Relaxed structures from a DFT study of Si2Cl6 adsorbed on Si0.5Ge0.5(100)-(2×1), with one H on each dimer atom

They can include metastable forms and reference structures, such as a clean host or a free molecule. Learned potentials proposed many of the starting structures, and made any amorphous part.

A slab (Cl6Ge28H24Si30), relaxed in r2SCAN+rVV10 with the first 32 atoms held:
88
Lattice="11.0667 0 0 0 11.0667 0 0 0 32" pbc="T T F"
H 3.598 0.842 5.015
H 9.121 0.841 5.006
H 4.704 1.916 5.021
H 10.257 1.954 5.036
H 0.807 3.582 5.037
H 6.372 3.599 5.017
H 1.93 4.685 5.029
H 7.483 4.721 5.046
H 9.133 6.326 5.044
H 3.584 6.371 5
H 4.724 7.489 5.036
H 10.237 7.505 5.044
H 0.831 9.102 5.049
H 6.342 9.119 5.042
H 1.928 10.234 5.017
H 7.467 10.225 5.018
Ge 2.767 0 5.959
Ge 8.3 0 5.959
Si 0 2.767 5.959
Ge 5.533 2.767 5.959
Ge 2.767 5.533 5.959
Si 8.3 5.533 5.959
Si 0 8.3 5.959
Si 5.533 8.3 5.959
Si 1.383 1.383 7.343
Ge 6.917 1.383 7.343
Si 4.15 4.15 7.343
Ge 9.683 4.15 7.343
Si 1.383 6.917 7.343
Si 6.917 6.917 7.343
Ge 4.15 9.683 7.343
Ge 9.683 9.683 7.343
Si 2.724 2.807 8.677
Si 0.05 5.512 8.704
Ge 5.532 5.533 8.72
Ge 2.753 8.277 8.739
Si 8.259 8.302 8.69
Si 5.549 11.047 8.715
Ge 11.064 0.047 8.76
Ge 8.333 2.741 8.784
Ge 4.117 1.385 9.988
Ge 9.666 6.899 9.989
Si 1.367 4.128 10.139
Si 6.936 4.165 10.056
Si 1.394 9.7 10.052
Si 9.717 1.404 10.227
Ge 4.157 6.916 10.219
Ge 6.906 9.667 10.169
Ge 5.54 2.778 11.362
Si 8.281 5.541 11.359
Ge 11.056 8.324 11.364
Si 2.765 11.053 11.353
Si 0.034 2.769 11.587
Ge 2.724 5.494 11.622
Si 5.532 8.301 11.633
Ge 8.345 11.064 11.629
Si 1.451 1.281 12.821
Si 6.983 6.838 12.835
Si 4.079 9.767 12.829
Ge 6.837 1.44 12.927
Ge 4.233 4.084 12.947
Ge 9.631 4.242 12.865
Ge 1.282 6.988 12.941
Si 9.782 9.616 12.904
Si 5.013 0.437 14.096
Ge 3.285 2.156 14.098
Si 6.069 5.082 14.119
Si 10.499 6.076 14.136
Ge 8.78 7.803 14.105
Ge 2.267 8.879 14.131
Si 0.508 10.589 14.079
Ge 7.774 3.324 14.168
H 5.358 0.024 15.486
H 2.866 2.484 15.539
H 5.733 5.508 15.509
H 10.792 5.721 15.55
H 8.355 8.172 15.534
H 0.155 10.992 15.471
H 8.174 2.978 15.612
H 2.673 8.546 15.576
Cl 2.617 5.31 16.402
Cl 0.228 2.953 16.606
Cl 5.24 2.736 17.389
Cl 2.871 0.384 17.649
Si 1.789 3.851 17.564
Si 3.424 2.268 18.194
Cl 1.054 4.74 19.242
Cl 3.61 2.309 20.221

A slab (Cl6Ge28H24Si30), relaxed in r2SCAN+rVV10 with the first 32 atoms held:
88
Lattice="11.0667 0 0 0 11.0667 0 0 0 32" pbc="T T F"
H 3.598 0.842 5.015
H 9.121 0.841 5.006
H 4.704 1.916 5.021
H 10.257 1.954 5.036
H 0.807 3.582 5.037
H 6.372 3.599 5.017
H 1.93 4.685 5.029
H 7.483 4.721 5.046
H 9.133 6.326 5.044
H 3.584 6.371 5
H 4.724 7.489 5.036
H 10.237 7.505 5.044
H 0.831 9.102 5.049
H 6.342 9.119 5.042
H 1.928 10.234 5.017
H 7.467 10.225 5.018
Ge 2.767 0 5.959
Ge 8.3 0 5.959
Si 0 2.767 5.959
Ge 5.533 2.767 5.959
Ge 2.767 5.533 5.959
Si 8.3 5.533 5.959
Si 0 8.3 5.959
Si 5.533 8.3 5.959
Si 1.383 1.383 7.343
Ge 6.917 1.383 7.343
Si 4.15 4.15 7.343
Ge 9.683 4.15 7.343
Si 1.383 6.917 7.343
Si 6.917 6.917 7.343
Ge 4.15 9.683 7.343
Ge 9.683 9.683 7.343
Si 2.724 2.807 8.676
Si 0.051 5.512 8.705
Ge 5.533 5.533 8.719
Ge 2.753 8.277 8.741
Si 8.259 8.302 8.689
Si 5.549 11.047 8.716
Ge 11.065 0.046 8.758
Ge 8.334 2.74 8.786
Ge 4.117 1.385 9.988
Ge 9.666 6.899 9.99
Si 1.368 4.127 10.14
Si 6.932 4.162 10.056
Si 1.397 9.704 10.053
Si 9.721 1.401 10.228
Ge 4.159 6.914 10.219
Ge 6.907 9.666 10.169
Ge 5.535 2.778 11.365
Si 8.276 5.539 11.355
Ge 11.057 8.327 11.361
Si 2.766 11.057 11.357
Si 0.041 2.762 11.589
Ge 2.731 5.487 11.623
Si 5.533 8.3 11.632
Ge 8.347 11.063 11.628
Si 1.463 1.285 12.836
Si 6.982 6.836 12.836
Si 4.082 9.768 12.827
Ge 6.837 1.439 12.923
Ge 9.626 4.232 12.854
Ge 1.292 6.992 12.931
Si 9.784 9.615 12.905
Ge 4.228 4.071 12.96
Si 5.015 0.438 14.094
Ge 3.284 2.153 14.147
Si 6.068 5.078 14.119
Si 10.498 6.077 14.095
Ge 8.777 7.803 14.104
Ge 2.272 8.879 14.13
Si 0.511 10.587 14.08
Ge 7.774 3.321 14.167
H 5.366 0.024 15.484
H 5.733 5.497 15.512
H 10.817 5.689 15.497
H 8.35 8.172 15.53
H 0.162 10.99 15.475
H 2.902 2.45 15.6
H 8.17 2.967 15.608
H 2.688 8.547 15.57
Cl 2.544 5.38 16.446
Cl 0.153 3.027 16.621
Cl 11.052 8.029 17.408
Si 1.065 4.57 17.595
Cl 8.68 5.679 17.616
Si 10.555 6.218 18.204
Cl 1.925 3.823 19.282
Cl 10.557 6.4 20.231

A slab (Cl6Ge28H24Si30), relaxed in r2SCAN+rVV10 with the first 32 atoms held:
88
Lattice="11.0667 0 0 0 11.0667 0 0 0 32" pbc="T T F"
H 3.598 0.842 5.015
H 9.121 0.841 5.006
H 4.704 1.916 5.021
H 10.257 1.954 5.036
H 0.807 3.582 5.037
H 6.372 3.599 5.017
H 1.93 4.685 5.029
H 7.483 4.721 5.046
H 9.133 6.326 5.044
H 3.584 6.371 5
H 4.724 7.489 5.036
H 10.237 7.505 5.044
H 0.831 9.102 5.049
H 6.342 9.119 5.042
H 1.928 10.234 5.017
H 7.467 10.225 5.018
Ge 2.767 0 5.959
Ge 8.3 0 5.959
Si 0 2.767 5.959
Ge 5.533 2.767 5.959
Ge 2.767 5.533 5.959
Si 8.3 5.533 5.959
Si 0 8.3 5.959
Si 5.533 8.3 5.959
Si 1.383 1.383 7.343
Ge 6.917 1.383 7.343
Si 4.15 4.15 7.343
Ge 9.683 4.15 7.343
Si 1.383 6.917 7.343
Si 6.917 6.917 7.343
Ge 4.15 9.683 7.343
Ge 9.683 9.683 7.343
Si 2.726 2.807 8.674
Si 0.052 5.513 8.701
Ge 5.533 5.534 8.723
Ge 2.755 8.277 8.743
Si 8.258 8.303 8.688
Si 5.549 11.045 8.713
Ge -0.001 0.044 8.761
Ge 8.332 2.741 8.787
Ge 4.117 1.381 9.982
Ge 9.668 6.901 9.982
Si 1.373 4.132 10.133
Si 6.933 4.163 10.062
Si 1.397 9.699 10.059
Si 9.715 1.397 10.228
Ge 4.163 6.919 10.226
Ge 6.901 9.662 10.168
Ge 5.533 2.771 11.362
Si 8.284 5.546 11.353
Ge 11.055 8.32 11.364
Si 2.772 11.054 11.358
Si 0.043 2.768 11.569
Ge 2.73 5.495 11.624
Si 5.534 8.305 11.65
Ge 8.336 11.052 11.626
Si 1.459 1.293 12.811
Ge 9.643 4.239 12.838
Si 6.997 6.841 12.846
Ge 6.827 1.427 12.923
Ge 1.286 6.99 12.94
Si 9.774 9.605 12.903
Si 4.078 9.775 12.852
Ge 4.224 4.069 12.951
Si 4.995 0.46 14.118
Ge 7.805 3.298 14.138
Si 6.097 5.044 14.075
Si 10.522 6.047 14.139
Ge 8.803 7.784 14.127
Ge 2.24 8.9 14.126
Si 0.491 10.609 14.055
Ge 3.253 2.174 14.15
H 0.146 11.022 15.448
H 5.353 0.057 15.511
H 5.778 5.442 15.474
H 10.851 5.64 15.537
H 2.81 2.508 15.582
H 8.223 2.955 15.574
H 8.387 8.164 15.555
H 2.593 8.604 15.587
Cl 2.988 5.677 16.421
Cl 5.342 8.066 16.651
Cl 5.562 3.057 17.387
Cl 7.908 5.434 17.613
Si 4.442 6.498 17.594
Si 6.04 4.867 18.195
Cl 3.554 7.21 19.281
Cl 6.042 4.674 20.222

A slab (Cl6Ge28H24Si30), relaxed in r2SCAN+rVV10 with the first 32 atoms held:
88
Lattice="11.0667 0 0 0 11.0667 0 0 0 32" pbc="T T F"
H 3.598 0.842 5.015
H 9.121 0.841 5.006
H 4.704 1.916 5.021
H 10.257 1.954 5.036
H 0.807 3.582 5.037
H 6.372 3.599 5.017
H 1.93 4.685 5.029
H 7.483 4.721 5.046
H 9.133 6.326 5.044
H 3.584 6.371 5
H 4.724 7.489 5.036
H 10.237 7.505 5.044
H 0.831 9.102 5.049
H 6.342 9.119 5.042
H 1.928 10.234 5.017
H 7.467 10.225 5.018
Ge 2.767 0 5.959
Ge 8.3 0 5.959
Si 0 2.767 5.959
Ge 5.533 2.767 5.959
Ge 2.767 5.533 5.959
Si 8.3 5.533 5.959
Si 0 8.3 5.959
Si 5.533 8.3 5.959
Si 1.383 1.383 7.343
Ge 6.917 1.383 7.343
Si 4.15 4.15 7.343
Ge 9.683 4.15 7.343
Si 1.383 6.917 7.343
Si 6.917 6.917 7.343
Ge 4.15 9.683 7.343
Ge 9.683 9.683 7.343
Si 2.725 2.806 8.675
Si 0.051 5.512 8.701
Ge 5.534 5.533 8.723
Ge 2.756 8.275 8.74
Si 8.258 8.303 8.689
Si 5.55 11.046 8.713
Ge 11.064 0.045 8.761
Ge 8.33 2.742 8.787
Ge 4.119 1.382 9.984
Ge 9.667 6.899 9.984
Si 1.368 4.13 10.134
Si 6.932 4.164 10.065
Si 1.399 9.697 10.051
Si 9.712 1.4 10.227
Ge 4.163 6.919 10.224
Ge 6.904 9.667 10.169
Ge 5.532 2.773 11.368
Si 8.283 5.546 11.358
Ge 11.059 8.321 11.358
Si 2.772 11.05 11.351
Si 0.035 2.767 11.575
Ge 2.728 5.493 11.618
Si 5.536 8.308 11.644
Ge 8.337 11.06 11.633
Si 1.456 1.283 12.803
Si 6.996 6.848 12.844
Si 4.08 9.775 12.845
Ge 6.827 1.436 12.937
Ge 9.635 4.239 12.853
Ge 1.287 6.988 12.934
Si 9.784 9.608 12.897
Ge 4.215 4.071 12.951
Si 4.989 0.46 14.116
Ge 3.241 2.168 14.14
Si 6.075 5.067 14.079
Si 10.522 6.054 14.139
Ge 8.807 7.793 14.117
Ge 2.257 8.884 14.128
Si 0.504 10.598 14.06
Ge 7.784 3.319 14.16
H 5.337 0.056 15.511
H 5.729 5.492 15.465
H 10.853 5.657 15.539
H 8.407 8.198 15.54
H 0.157 11.016 15.451
H 2.771 2.481 15.565
H 8.186 2.988 15.606
H 2.64 8.56 15.579
Cl 2.923 5.477 16.526
Cl 5.579 8.189 16.761
Cl 5.218 3.168 17.333
Cl 7.868 5.873 17.543
Si 4.379 4.953 17.854
Si 6.031 6.631 17.995
Cl 3.51 4.727 19.681
Cl 6.089 7.331 19.905
